Relaxed crystal structures

Sr3LaCr2Mo2O12 (Pm), relaxed in r2SCAN:
{"group": "Pm", "cell": {"a": 5.574, "b": 5.532, "c": 7.807, "beta": 90.02}, "sites": [["Sr", "1a", 0, 0, 0], ["Sr", "1a", 0.0052, 0, 0.5005], ["Sr", "1b", 0.4999, 0.5, 0.5003], ["La", "1b", 0.5007, 0.5, 0.0004], ["Cr", "1a", 0.5007, 0, 0.2501], ["Cr", "1b", 1.0016, 0.5, 0.75], ["Mo", "1a", 0.4996, 0, 0.748], ["Mo", "1b", 1.0025, 0.5, 0.2528], ["O", "1a", 0.4599, 0, 1], ["O", "1a", 0.5426, 0, 0.5009], ["O", "1b", 0.0546, 0.5, 0.9984], ["O", "1b", 0.959, 0.5, 0.502], ["O", "2c", 0.2519, 0.2526, 0.7312], ["O", "2c", 0.2545, 0.2507, 0.2686], ["O", "2c", 0.7456, 0.2536, 0.223], ["O", "2c", 0.7472, 0.2554, 0.7779]]}

Sr2CrMoO6 (I4/m), relaxed in r2SCAN:
{"group": "I4/m", "cell": {"a": 5.526, "c": 7.821}, "sites": [["Sr", "4d", 0, 0.5, 0.25], ["Cr", "2a", 0, 0, 0], ["Mo", "2b", 0, 0, 0.5], ["O", "4e", 0, 0, 0.2506], ["O", "8h", 0.2431, 0.2581, 0]]}
